Relaxed structures from a DFT study of the gas-phase reaction Hf(CH3O)(MeCp)2(CH3) + HOSiH2OSiH2OH → Hf(OSiH2OSiH2OH)(MeCp)2(CH3) + CH3OH; second reactant: a molecular model of a pair of neighbouring silanols, surface modeled: silica

They can include metastable forms and fragments. Learned potentials proposed many of the starting structures.

A free molecule (14 C, 20 H, 1 Hf and 1 O atoms, singlet), relaxed in ωB97X-D3(BJ):
36
pbc="F F F"
Hf 0.13 -0.08 0.37
C 0.333 -2.262 0.951
H 0.983 -2.435 1.828
H 0.751 -2.859 0.121
H -0.655 -2.692 1.191
C 1.905 -1.299 -2.413
H 1.484 -0.814 -3.305
H 1.243 -2.137 -2.141
H 2.884 -1.721 -2.688
C 2.044 -0.317 -1.283
C 1.65 1.047 -1.29
H 1.184 1.565 -2.129
C 1.937 1.608 -0.021
H 1.755 2.639 0.279
C 2.515 0.591 0.781
H 2.859 0.696 1.81
C 2.579 -0.591 0.002
H 2.97 -1.552 0.333
C -3.145 1.268 0.295
H -2.843 1.94 -0.522
H -3.988 1.737 0.828
H -3.499 0.329 -0.152
C -2.004 1.013 1.237
C -1.8 -0.152 2.009
H -2.434 -1.038 1.995
C -0.622 0.021 2.791
H -0.204 -0.709 3.484
C -0.087 1.288 2.492
H 0.814 1.724 2.921
C -0.919 1.89 1.504
H -0.784 2.879 1.064
C -1.417 -0.314 -2.505
H -2.447 0.074 -2.611
H -1.394 -1.331 -2.938
H -0.753 0.327 -3.116
O -1.026 -0.335 -1.173

A free molecule (13 C, 22 H, 1 Hf, 3 O and 2 Si atoms, singlet), relaxed in ωB97X-D3(BJ):
41
pbc="F F F"
Hf -0.258 -0.607 0.514
C -2.206 0.565 0.41
H -2.97 0.098 1.059
H -2.627 0.569 -0.611
H -2.151 1.614 0.751
C -1.408 -1.573 -2.686
H -0.514 -1.178 -3.186
H -1.847 -2.349 -3.333
H -2.139 -0.755 -2.601
C -1.068 -2.14 -1.337
C 0.199 -2.623 -0.916
H 1.109 -2.616 -1.517
C 0.089 -3.078 0.421
H 0.893 -3.508 1.019
C -1.254 -2.883 0.837
H -1.673 -3.135 1.811
C -1.962 -2.308 -0.247
H -3.016 -2.035 -0.25
C 2.59 1.439 1.234
H 3.233 1.892 2.005
H 3.225 0.811 0.593
H 2.174 2.252 0.622
C 1.499 0.638 1.881
C 1.547 -0.743 2.217
H 2.393 -1.408 2.038
C 0.343 -1.079 2.901
H 0.093 -2.057 3.311
C -0.473 0.069 2.929
H -1.475 0.139 3.352
C 0.239 1.126 2.291
H -0.115 2.146 2.146
O 0.69 0.345 -0.945
Si 1.641 0.925 -2.11
H 3.061 0.558 -1.879
H 1.212 0.399 -3.434
O 1.549 2.562 -2.156
Si 0.327 3.605 -1.843
H -0.723 3.415 -2.879
H 0.872 4.978 -1.857
O -0.312 3.381 -0.346
H -0.787 2.551 -0.209

The products' complex (14 C, 26 H, 1 Hf, 4 O and 2 Si atoms, singlet), relaxed in ωB97X-D3(BJ):
47
pbc="F F F"
Hf -0.252 -1.046 0.781
C -2.43 -0.634 0.325
H -3.129 -1.26 0.905
H -2.647 -0.822 -0.742
H -2.688 0.418 0.536
C 2.011 1.531 1.763
H 2.757 0.985 1.167
H 1.59 2.324 1.133
H 2.538 2.011 2.603
C 0.94 0.619 2.287
C -0.444 0.901 2.365
H -0.924 1.81 2
C -1.099 -0.2 2.985
H -2.167 -0.276 3.185
C -0.124 -1.178 3.272
H -0.3 -2.14 3.751
C 1.133 -0.686 2.815
H 2.095 -1.192 2.906
C -0.315 -2.386 -2.484
H -1.022 -1.547 -2.573
H -0.717 -3.227 -3.072
H 0.634 -2.081 -2.947
C -0.11 -2.791 -1.051
C 1.123 -2.819 -0.344
H 2.092 -2.532 -0.752
C 0.875 -3.27 0.977
H 1.623 -3.41 1.755
C -0.516 -3.515 1.098
H -1.033 -3.875 1.987
C -1.118 -3.222 -0.152
H -2.177 -3.314 -0.386
C -2.074 2.498 -1.74
H -2.551 3.485 -1.818
H -1.538 2.291 -2.683
H -2.858 1.735 -1.598
O -1.186 2.536 -0.628
O 1.017 4.194 -0.593
H 0.134 3.777 -0.518
Si 1.921 3.592 -1.811
H 1.233 3.757 -3.122
H 3.216 4.304 -1.787
O 2.22 1.987 -1.626
Si 1.44 0.573 -1.862
H 0.633 0.691 -3.107
H 2.48 -0.473 -2.015
O 0.457 0.206 -0.626
H -0.742 1.672 -0.556

The reactants' complex (14 C, 26 H, 1 Hf, 4 O and 2 Si atoms, singlet), relaxed in ωB97X-D3(BJ):
47
pbc="F F F"
Hf -0.215 -0.778 0.575
C -2.358 -0.607 1.251
H -3.022 -0.897 0.416
H -2.604 0.435 1.515
H -2.639 -1.24 2.109
C 1.478 -2.077 -2.251
H 2.356 -1.489 -1.946
H 1.835 -2.966 -2.795
H 0.901 -1.464 -2.956
C 0.649 -2.492 -1.067
C -0.764 -2.651 -1.021
H -1.451 -2.462 -1.845
C -1.128 -3.107 0.269
H -2.139 -3.318 0.612
C 0.051 -3.212 1.042
H 0.109 -3.534 2.081
C 1.147 -2.838 0.214
H 2.197 -2.822 0.505
C -0.699 -0.359 4.098
H -0.282 0.022 5.044
H -1.699 0.076 3.969
H -0.808 -1.45 4.195
C 0.203 0.005 2.952
C 1.349 -0.709 2.525
H 1.703 -1.648 2.951
C 1.961 0.01 1.459
H 2.866 -0.271 0.919
C 1.204 1.188 1.247
H 1.405 1.948 0.494
C 0.113 1.175 2.145
H -0.667 1.934 2.2
C -1.365 0.362 -2.14
H -0.985 -0.359 -2.883
H -2.376 0.048 -1.831
H -1.452 1.343 -2.64
O -0.498 0.46 -1.026
O 1.929 1.302 -2.047
H 1.092 0.935 -1.691
Si 1.804 2.783 -2.731
H 1.022 2.713 -3.996
H 3.179 3.265 -2.976
O 1.039 3.838 -1.737
Si -0.519 4.143 -1.318
H -1.331 4.078 -2.564
H -0.592 5.483 -0.699
O -1.068 3.074 -0.21
H -0.931 2.127 -0.413
